Relaxed structures from a DFT study of a Si dangling bond (backed by three Si) near the interface of Si2N2O on Si(001)

They can include metastable forms and reference structures, such as a clean host or a free molecule. Learned potentials proposed many of the starting structures, and made any amorphous part.

A reaction's end (H8N50O25Si161, charge +1, net moment 1 μB), relaxed in r2SCAN:
244
Lattice="11.5491 0 0 0 11.5491 0 -0.0578 0.2343 28.0609" pbc="T T T"
O 7.343 7.494 0.108
N 11.327 0.242 0.171
N 3.498 3.351 0.355
Si 9.482 3.905 0.708
Si 6.533 11.497 0.663
Si 1.227 7.498 0.787
Si 1.352 0.453 0.901
Si 5.101 3.704 0.92
Si 5.876 7.622 0.866
Si 9.69 0.111 0.976
Si 10.382 7.761 0.978
Si 2.074 4.05 1.114
H 1.833 8.973 1.153
Si 5.809 1.815 2.102
Si 9.59 5.843 2.096
Si 5.963 9.65 2.081
Si 9.515 2.066 2.25
Si 5.59 5.707 2.189
Si 9.741 9.669 2.217
Si 1.919 10.111 2.279
Si 1.658 2.161 2.438
Si 1.922 5.956 2.409
Si 3.964 9.781 3.446
Si 3.806 1.938 3.486
Si 7.628 5.809 3.469
Si 7.614 1.993 3.591
Si 11.45 5.781 3.608
Si 7.779 9.611 3.565
Si 11.337 2.058 3.75
Si 3.848 5.947 3.702
Si 0.03 9.737 3.653
Si 3.831 0.088 4.92
Si 3.826 3.894 4.879
Si 7.662 3.932 4.91
Si 7.678 7.706 4.92
Si 11.526 7.754 4.944
Si 3.863 7.901 4.947
Si 7.695 11.584 4.906
Si 11.491 0.097 5.027
Si 11.461 3.953 5.066
Si 1.913 0.075 6.306
Si 5.767 0.074 6.274
Si 9.561 0.055 6.348
Si 1.92 3.901 6.278
Si 5.737 3.945 6.261
Si 1.918 7.79 6.293
Si 5.773 7.809 6.318
Si 9.592 7.752 6.314
Si 9.529 3.943 6.352
Si 5.76 2.021 7.623
Si 1.934 5.828 7.625
Si 1.913 2.004 7.66
Si 9.573 2.003 7.679
Si 5.733 5.846 7.651
Si 9.579 5.844 7.705
Si 1.893 9.706 7.67
Si 5.759 9.733 7.676
Si 9.571 9.683 7.695
Si 3.841 2.025 9
Si 7.653 2.015 9.028
Si 11.523 2.005 9.005
Si 0.005 5.804 8.992
Si 3.819 5.821 9.024
Si 7.644 5.839 9.043
Si 3.826 9.721 9.03
Si 11.523 9.696 9.03
Si 7.654 9.728 9.066
Si 0.002 7.726 10.329
Si 3.822 7.758 10.339
Si -0.021 0.099 10.371
Si 3.834 0.131 10.374
Si 7.657 0.125 10.417
Si -0.009 3.903 10.407
Si 3.814 3.907 10.424
Si 7.659 3.908 10.426
Si 7.64 7.77 10.368
Si 9.611 7.731 11.642
Si 9.612 0.11 11.734
Si 1.91 0.168 11.728
Si 5.717 7.728 11.716
Si 1.914 7.762 11.7
Si 5.725 0.132 11.78
Si 1.892 3.9 11.821
Si 5.731 3.883 11.8
Si 9.611 3.897 11.772
Si 1.904 9.745 12.956
Si 5.694 9.679 12.99
Si 9.624 9.658 12.95
Si 5.746 5.817 13.12
Si 1.921 5.874 13.119
Si 9.573 5.863 13.063
Si 9.657 1.984 13.184
Si 1.888 1.999 13.267
Si 5.72 2.013 13.262
Si 7.667 9.543 14.207
Si 3.772 9.7 14.34
Si -0.001 9.828 14.28
Si 11.492 5.993 14.391
Si 7.734 1.939 14.531
Si 3.851 5.802 14.512
Si 7.677 5.777 14.474
Si 3.788 1.988 14.712
Si 11.516 2.041 14.695
Si 7.661 11.368 15.594
Si 3.779 7.805 15.718
Si 7.599 7.75 15.734
Si -0.02 7.998 15.665
Si 0.001 4.19 15.848
Si 7.824 3.888 15.906
Si 3.798 11.443 15.909
Si 11.438 11.494 15.941
Si 3.808 4.004 16.087
Si 9.559 8.221 16.905
Si 5.847 10.692 16.893
Si 1.857 7.866 17.077
Si 5.651 8.179 17.061
Si 5.899 3.67 17.224
Si 9.367 11.119 17.166
Si 9.74 4.415 17.323
Si 1.8 4.643 17.322
Si 1.828 11.101 17.251
O 9.29 1.009 17.999
N 1.689 6.304 18.023
N 1.909 9.443 17.975
N 9.105 9.588 18.051
N 6.088 2.194 18.26
H 10.083 3.346 18.285
O 5.319 7.269 18.43
O 1.492 3.501 18.482
Si 9.769 6.579 18.458
N 1.93 0.651 18.599
N 6.315 4.694 18.62
Si 6.157 0.496 18.721
N 8.26 7.151 19.088
Si 1.728 2.198 19.404
Si 5.504 5.975 19.415
Si 8.851 1.459 19.482
Si 6.646 3.265 19.502
Si 8.3 8.846 19.473
N 11.02 7.046 19.638
N 4.859 11.21 19.6
Si 3.317 0.339 19.704
Si 1.114 6.555 19.673
Si 1.656 9.454 19.678
N 7.499 0.478 19.871
H 7.918 6.669 19.915
O 6.816 9.384 19.924
N 3.374 2.047 19.951
N 8.245 3.018 19.968
N 4.109 5.131 19.983
O 0.078 9.659 20.02
N 2.105 7.909 20.336
O 10.12 1.161 20.446
Si 4.12 3.407 20.649
N 2.522 10.624 20.605
Si 10.846 8.405 20.709
Si 5.512 10.008 20.739
O 5.712 3.119 20.842
N 1.337 5.306 20.769
O 6.271 6.466 20.827
N 0.808 2.475 20.923
N 9.227 8.787 20.941
Si 2.996 5.465 21.225
N 4.73 8.586 21.426
Si 7.492 0.336 21.586
Si 10.848 2.062 21.584
Si 8.435 3.267 21.683
O 10.048 3.491 21.787
Si 1.341 3.889 21.759
Si 3.079 8.125 21.799
N 3.057 3.871 21.864
N 6.026 11.13 21.984
H 7.699 4.441 22.134
Si 5.913 7.45 22.096
O -0.022 8.2 22.177
Si 2.421 10.771 22.277
N 8.71 10.976 22.339
N 8.036 1.77 22.489
N 3.059 6.572 22.502
Si 8.682 9.294 22.477
N 7.165 8.48 22.74
O 3.606 11.729 22.723
O 1.07 11.406 22.847
N 2.605 9.252 22.992
Si 5.129 0.317 23.21
N 10.752 1.419 23.212
Si 9.137 0.716 23.401
N 5.166 2.028 23.386
H 6.041 2.535 23.401
N 0.794 4.235 23.405
N 5.39 6.383 23.46
H 6.761 8.849 23.602
Si 11.092 8.074 23.73
Si 0.809 1.077 23.883
O 7.953 6.091 23.897
N 10.529 6.496 23.925
N 9.73 9.123 23.919
N 2.191 2.118 23.96
Si 3.785 5.954 23.959
Si 3.862 2.599 24.288
N 3.487 4.307 24.433
Si 11.292 5.074 24.37
Si 6.525 5.972 24.617
Si 2.191 9.357 24.642
Si 1.876 3.681 24.66
Si 9.219 5.968 24.847
N 0.874 8.21 24.83
N 5.4 11.346 24.811
N 8.529 11.568 24.906
N 9.852 4.359 25.011
H 1.781 10.692 24.953
H 5.236 10.396 25.117
O 6.54 4.467 25.221
Si 9.207 10.034 25.283
N 3.215 6.773 25.372
O 0.562 0.705 25.451
N 0.684 5.487 25.809
Si 1.513 6.942 25.792
O 6.439 7.104 25.797
O 3.414 9.279 25.784
N 4.124 2.073 25.965
Si 5.411 0.967 26.059
N 6.856 1.952 26.141
O 8.075 9.206 26.126
N 9.79 1.742 26.332
N 1.628 3.224 26.335
O 8.957 6.731 26.269
O 10.407 10.484 26.305
Si 8.252 0.982 26.36
Si 9.751 3.437 26.436
Si 10.973 0.476 26.538
Si 6.864 3.62 26.589
Si 7.702 7.717 26.611
Si 3.539 7.897 26.638
Si 2.947 2.442 27.137
Si 0.787 4.414 27.229
N 8.36 3.887 27.357
N 1.959 7.567 27.351
O 5.44 11.653 27.453
O 5.779 4.239 27.578
N 10.779 3.999 27.686
O 2.414 1.031 27.813
O 4.672 7.973 27.754
N 8.135 0.294 28.003

A reaction's end (H8N50O25Si161, charge +1, net moment 1 μB), relaxed in HSE06:
244
Lattice="11.5491 0 0 0 11.5491 0 -0.0578 0.2343 28.0609" pbc="T T T"
O 7.343 7.488 0.096
N 11.326 0.228 0.167
N 3.503 3.326 0.372
Si 9.503 3.912 0.722
Si 6.549 11.498 0.67
Si 1.378 0.333 0.89
Si 5.096 3.691 0.941
Si 5.884 7.634 0.856
Si 1.361 7.761 0.905
Si 9.706 0.103 0.976
Si 10.474 7.807 1.012
Si 2.078 4.02 1.139
Si 1.892 9.804 2.043
Si 5.817 1.808 2.131
Si 9.623 5.866 2.095
Si 5.96 9.65 2.096
Si 5.586 5.714 2.193
Si 9.533 2.065 2.256
Si 9.758 9.682 2.259
Si 1.676 2.086 2.417
Si 1.922 5.979 2.368
Si 3.896 9.761 3.375
Si 3.807 1.912 3.493
Si 7.643 5.814 3.452
Si 7.633 1.99 3.601
Si 11.475 5.777 3.603
Si 7.783 9.622 3.568
Si 0.094 9.75 3.621
Si 11.364 2.041 3.748
Si 3.827 5.93 3.693
Si 3.829 0.042 4.894
Si 3.833 3.881 4.874
Si 7.671 3.941 4.907
Si 7.683 7.706 4.915
Si 11.533 7.766 4.922
Si 3.864 7.901 4.917
Si 7.7 11.58 4.917
Si 11.515 0.076 5.021
Si 11.479 3.95 5.058
Si 1.928 0.072 6.302
Si 5.759 0.062 6.26
Si 1.931 3.893 6.277
Si 5.743 3.936 6.255
Si 9.543 3.936 6.342
Si 1.924 7.788 6.273
Si 5.768 7.805 6.298
Si 9.603 7.752 6.298
Si 9.579 11.596 6.339
Si 5.76 2.009 7.615
Si 1.938 5.831 7.615
Si 5.734 5.845 7.638
Si 1.923 1.995 7.658
Si 9.581 1.995 7.671
Si 9.587 5.845 7.692
Si 1.899 9.698 7.66
Si 5.763 9.724 7.665
Si 9.578 9.677 7.687
Si -0.019 2.002 8.998
Si 3.849 2.024 8.998
Si 7.657 2.008 9.017
Si 0.01 5.8 8.982
Si 3.824 5.818 9.015
Si 7.649 5.833 9.028
Si 3.831 9.717 9.02
Si 11.529 9.692 9.021
Si 7.659 9.723 9.054
Si 0.005 7.724 10.319
Si 3.825 7.758 10.33
Si -0.018 0.094 10.362
Si 3.836 0.124 10.366
Si 7.66 0.118 10.408
Si -0.006 3.901 10.397
Si 3.815 3.906 10.417
Si 7.66 3.904 10.414
Si 7.646 7.767 10.357
Si 9.615 7.726 11.634
Si 9.615 0.107 11.727
Si 1.912 0.167 11.72
Si 5.722 7.726 11.707
Si 1.916 7.759 11.69
Si 5.727 0.131 11.773
Si 1.892 3.9 11.813
Si 5.732 3.883 11.792
Si 9.613 3.893 11.762
Si 1.905 9.743 12.945
Si 9.626 9.655 12.942
Si 5.695 9.679 12.985
Si 5.745 5.819 13.111
Si 1.921 5.872 13.11
Si 9.573 5.859 13.056
Si 9.655 1.984 13.174
Si 1.887 1.998 13.257
Si 5.717 2.01 13.252
Si 7.672 9.541 14.205
Si 3.768 9.697 14.337
Si 0.003 9.829 14.278
Si 11.493 5.994 14.388
Si 7.732 1.942 14.525
Si 3.848 5.804 14.506
Si 7.675 5.778 14.465
Si 3.785 1.987 14.706
Si 11.515 2.042 14.689
Si 7.651 11.369 15.587
Si 3.771 7.805 15.716
Si 7.594 7.75 15.729
Si -0.028 8 15.663
Si -0.004 4.192 15.845
Si 7.813 3.894 15.897
Si 3.794 11.44 15.904
Si 11.435 11.496 15.935
Si 3.804 4.004 16.078
Si 9.552 8.229 16.908
Si 5.842 10.687 16.895
Si 1.848 7.866 17.087
Si 5.647 8.174 17.059
Si 5.892 3.664 17.231
Si 9.361 11.121 17.167
Si 9.727 4.431 17.31
Si 1.795 4.646 17.328
Si 1.824 11.102 17.266
O 9.284 1.003 18.001
N 1.685 6.305 18.025
N 1.9 9.444 17.979
N 9.1 9.594 18.041
N 6.086 2.192 18.257
H 10.053 3.357 18.269
O 5.323 7.254 18.415
O 1.497 3.496 18.476
Si 9.771 6.59 18.463
N 1.937 0.657 18.605
N 6.304 4.686 18.621
Si 6.156 0.496 18.728
N 8.261 7.164 19.081
Si 1.731 2.207 19.421
Si 5.499 5.972 19.42
Si 8.849 1.458 19.486
Si 6.642 3.257 19.505
Si 8.302 8.856 19.475
N 11.022 7.044 19.638
N 4.86 11.212 19.599
Si 3.319 0.342 19.712
Si 1.116 6.555 19.685
Si 1.659 9.452 19.689
N 7.496 0.481 19.873
H 7.899 6.683 19.897
O 6.819 9.396 19.92
N 3.373 2.05 19.961
N 8.245 3.016 19.959
N 4.107 5.129 19.992
O 0.083 9.649 20.029
N 2.109 7.907 20.336
O 10.125 1.17 20.438
N 2.529 10.623 20.607
Si 4.118 3.412 20.658
Si 10.847 8.398 20.719
Si 5.518 10.015 20.749
O 5.709 3.116 20.839
N 1.344 5.309 20.779
O 6.265 6.475 20.821
N 0.809 2.49 20.931
N 9.231 8.796 20.935
Si 3 5.471 21.239
N 4.732 8.593 21.429
Si 7.494 0.338 21.59
Si 10.847 2.065 21.585
Si 8.438 3.262 21.675
O 10.047 3.491 21.777
Si 1.342 3.898 21.786
Si 3.082 8.132 21.802
N 3.059 3.877 21.874
N 6.027 11.141 21.988
H 7.698 4.435 22.12
Si 5.907 7.45 22.102
O -0.035 8.18 22.184
Si 2.425 10.776 22.283
N 8.711 10.978 22.338
N 8.044 1.769 22.481
N 3.068 6.582 22.508
Si 8.684 9.294 22.477
N 7.167 8.477 22.734
O 3.615 11.721 22.732
O 1.083 11.433 22.837
N 2.587 9.253 22.984
Si 5.134 0.325 23.225
N 10.755 1.42 23.206
Si 9.142 0.717 23.401
N 5.168 2.035 23.392
H 6.042 2.539 23.409
N 0.8 4.26 23.433
N 5.383 6.391 23.467
H 6.776 8.828 23.608
Si 11.091 8.071 23.745
Si 0.814 1.09 23.885
O 7.944 6.054 23.872
N 9.732 9.129 23.911
N 2.195 2.135 23.962
Si 3.776 5.977 23.987
N 10.525 6.498 23.952
Si 3.867 2.61 24.3
N 3.491 4.32 24.44
Si 11.312 5.098 24.421
Si 6.525 5.981 24.62
Si 2.185 9.352 24.639
Si 1.886 3.69 24.673
Si 9.204 5.942 24.835
N 0.872 8.209 24.842
N 5.41 11.36 24.823
H 1.757 10.687 24.936
N 8.531 11.578 24.904
N 9.872 4.356 25.027
H 5.195 10.423 25.134
O 6.545 4.493 25.261
Si 9.21 10.043 25.276
O 0.563 0.715 25.446
N 3.204 6.795 25.402
O 3.438 9.303 25.743
O 6.434 7.138 25.767
N 0.687 5.516 25.862
Si 1.51 6.979 25.866
N 4.126 2.082 25.971
Si 5.422 0.987 26.066
N 6.869 1.963 26.145
O 8.09 9.2 26.112
O 8.906 6.687 26.248
N 9.796 1.744 26.332
N 1.637 3.237 26.341
O 10.412 10.496 26.283
Si 8.262 0.988 26.366
Si 10.976 0.48 26.537
Si 9.765 3.437 26.453
Si 6.881 3.626 26.612
Si 7.699 7.718 26.6
Si 3.539 7.949 26.648
Si 2.943 2.433 27.147
Si 0.801 4.417 27.253
N 8.377 3.883 27.378
N 1.978 7.664 27.39
O 5.453 11.682 27.465
O 5.798 4.213 27.615
N 10.793 3.989 27.702
O 4.697 8.018 27.738
H 10.002 8.174 27.665
O 2.406 1.017 27.8
N 8.145 0.298 28.009

A reaction's end (H8N50O25Si161, charge +1, net moment 1 μB), relaxed in HSE06:
244
Lattice="11.5491 0 0 0 11.5491 0 -0.0578 0.2343 28.0609" pbc="T T T"
O 7.359 7.508 0.104
N 11.334 0.264 0.153
N 3.502 3.321 0.363
Si 9.489 3.998 0.714
Si 6.526 11.519 0.681
Si 9.695 0.493 0.778
Si 5.886 7.634 0.85
Si 1.392 0.341 0.9
Si 5.092 3.698 0.934
Si 1.373 7.756 0.88
Si 10.479 7.761 0.983
Si 2.081 4.02 1.131
H 9.658 10.811 1.804
Si 1.879 9.797 2.029
Si 5.804 1.817 2.123
Si 9.595 5.895 2.12
Si 5.946 9.648 2.081
Si 5.571 5.717 2.184
Si 9.524 2.208 2.296
Si 1.679 2.092 2.411
Si 1.912 5.976 2.357
Si 9.748 9.388 2.465
Si 3.885 9.752 3.377
Si 3.803 1.913 3.497
Si 7.612 5.806 3.467
Si 7.609 1.984 3.603
Si 11.474 5.771 3.602
Si 7.706 9.58 3.628
Si 3.815 5.931 3.69
Si 0.141 9.705 3.675
Si 11.378 2.04 3.752
Si 3.827 3.882 4.87
Si 7.662 3.929 4.915
Si 3.855 7.892 4.922
Si 3.817 11.587 4.887
Si 7.699 11.575 4.924
Si 11.498 0.07 5.022
Si -0.008 7.724 4.962
Si 7.649 7.667 4.962
Si 11.476 3.943 5.061
Si 1.919 0.065 6.301
Si 5.746 0.054 6.259
Si 1.929 3.889 6.279
Si 5.729 3.931 6.26
Si 9.538 3.931 6.346
Si 9.593 7.738 6.317
Si 1.931 7.768 6.302
Si 5.738 7.787 6.333
Si 9.572 11.586 6.35
Si 5.753 2.002 7.615
Si 1.941 5.811 7.632
Si 1.916 1.99 7.657
Si 9.576 1.991 7.674
Si 5.721 5.826 7.659
Si 9.58 5.83 7.705
Si 1.892 9.694 7.665
Si 5.754 9.721 7.675
Si 9.57 9.667 7.698
Si 3.841 2.015 9
Si 7.649 2.001 9.018
Si 11.525 1.996 9.002
Si 0.007 5.792 8.992
Si 3.817 5.803 9.038
Si 7.642 5.826 9.039
Si 3.822 9.714 9.029
Si 11.525 9.685 9.03
Si 7.65 9.717 9.063
Si 0.002 7.716 10.327
Si 3.821 7.751 10.337
Si -0.022 0.09 10.368
Si 3.832 0.123 10.374
Si 7.655 0.115 10.413
Si -0.009 3.892 10.406
Si 3.812 3.891 10.431
Si 7.657 3.894 10.421
Si 7.639 7.759 10.365
Si 9.611 7.724 11.637
Si 9.611 0.104 11.731
Si 1.908 0.162 11.727
Si 5.716 7.724 11.712
Si 1.914 7.755 11.698
Si 5.724 0.127 11.778
Si 1.889 3.891 11.824
Si 5.731 3.875 11.8
Si 9.609 3.888 11.768
Si 9.626 9.651 12.946
Si 1.905 9.739 12.953
Si 5.694 9.675 12.988
Si 5.744 5.815 13.115
Si 1.92 5.868 13.117
Si 9.573 5.857 13.059
Si 9.655 1.978 13.181
Si 1.884 1.991 13.267
Si 5.718 2.006 13.261
Si 7.668 9.541 14.201
Si 3.771 9.696 14.338
Si 0 9.825 14.277
Si 11.491 5.992 14.389
Si 7.733 1.939 14.528
Si 3.85 5.801 14.507
Si 7.674 5.779 14.466
Si 3.786 1.983 14.708
Si 11.513 2.036 14.695
Si 7.66 11.365 15.588
Si 3.776 7.804 15.718
Si 7.6 7.753 15.728
Si -0.021 7.998 15.665
Si -0.002 4.19 15.847
Si 7.818 3.894 15.897
Si 3.796 11.438 15.907
Si 11.439 11.489 15.94
Si 3.805 4.002 16.078
Si 9.556 8.227 16.905
Si 5.848 10.686 16.888
Si 1.854 7.867 17.08
Si 5.654 8.176 17.054
Si 5.895 3.668 17.22
Si 9.367 11.119 17.16
Si 9.73 4.429 17.311
Si 1.799 4.645 17.32
Si 1.83 11.101 17.257
O 9.29 1.005 17.996
N 1.691 6.304 18.023
N 1.908 9.445 17.979
N 9.107 9.593 18.045
N 6.086 2.194 18.254
H 10.054 3.357 18.274
O 5.33 7.262 18.42
O 1.502 3.5 18.478
Si 9.773 6.589 18.456
N 1.944 0.657 18.602
N 6.305 4.688 18.617
Si 6.161 0.498 18.714
N 8.267 7.161 19.089
Si 1.738 2.207 19.411
Si 5.505 5.976 19.413
Si 8.85 1.464 19.473
Si 6.641 3.26 19.497
Si 8.309 8.855 19.468
N 11.028 7.047 19.635
N 4.867 11.217 19.595
Si 3.325 0.344 19.701
Si 1.122 6.557 19.673
Si 1.669 9.454 19.682
N 7.5 0.486 19.866
H 7.913 6.683 19.91
O 6.828 9.397 19.926
N 3.376 2.051 19.963
N 8.243 3.021 19.955
N 4.113 5.133 19.989
O 0.096 9.656 20.038
N 2.116 7.907 20.334
O 10.123 1.179 20.434
N 2.544 10.624 20.604
Si 4.122 3.417 20.65
Si 10.856 8.4 20.711
Si 5.522 10.02 20.738
O 5.712 3.12 20.838
N 1.349 5.316 20.778
O 6.266 6.475 20.824
N 0.814 2.495 20.925
N 9.24 8.799 20.932
Si 3.006 5.476 21.233
N 4.737 8.601 21.429
Si 7.496 0.343 21.578
Si 10.848 2.083 21.568
Si 8.436 3.27 21.665
O 10.045 3.505 21.772
Si 1.35 3.903 21.775
Si 3.087 8.135 21.794
N 3.066 3.882 21.872
N 6.03 11.145 21.982
H 7.695 4.439 22.122
Si 5.913 7.459 22.094
O -0.029 8.177 22.181
Si 2.432 10.776 22.275
N 8.709 10.98 22.335
N 8.047 1.774 22.473
N 3.08 6.586 22.504
Si 8.69 9.296 22.468
N 7.175 8.481 22.733
O 1.085 11.437 22.822
O 3.617 11.712 22.761
N 2.585 9.253 22.978
Si 5.143 0.326 23.22
N 10.759 1.435 23.191
Si 9.154 0.726 23.374
N 5.172 2.036 23.39
H 6.039 2.551 23.371
N 0.801 4.258 23.426
N 5.396 6.406 23.471
H 6.774 8.847 23.595
Si 11.102 8.075 23.738
Si 0.82 1.102 23.854
O 7.969 6.079 23.902
N 9.74 9.133 23.907
N 2.198 2.142 23.954
Si 3.788 5.98 23.977
N 10.539 6.503 23.96
Si 3.867 2.617 24.286
N 3.493 4.326 24.441
Si 11.319 5.098 24.413
Si 6.538 6.006 24.621
Si 2.19 9.359 24.63
Si 1.887 3.695 24.67
N 0.879 8.216 24.841
N 5.44 11.365 24.82
Si 9.226 5.967 24.863
H 1.758 10.693 24.93
N 8.577 11.599 24.901
N 9.879 4.365 25.041
H 5.208 10.432 25.134
O 6.542 4.516 25.256
Si 9.233 10.048 25.27
O 0.551 0.732 25.417
N 3.218 6.802 25.392
O 3.444 9.314 25.735
O 6.466 7.157 25.777
N 0.705 5.515 25.851
Si 1.524 6.981 25.851
N 4.119 2.083 25.959
Si 5.421 1 26.053
N 6.868 1.988 26.117
O 8.113 9.232 26.132
Si 8.244 1.002 26.333
N 1.625 3.23 26.338
O 8.961 6.741 26.276
O 10.442 10.483 26.283
N 9.791 1.747 26.431
Si 10.994 0.467 26.516
Si 9.767 3.461 26.473
Si 6.876 3.648 26.6
Si 7.722 7.745 26.61
Si 3.552 7.956 26.633
Si 2.939 2.43 27.139
Si 0.808 4.425 27.249
N 8.37 3.913 27.376
N 1.992 7.666 27.376
O 5.46 11.699 27.455
O 5.79 4.221 27.605
N 10.789 4.032 27.714
O 4.711 8.024 27.722
O 2.409 1.009 27.793
N 8.129 0.345 27.992
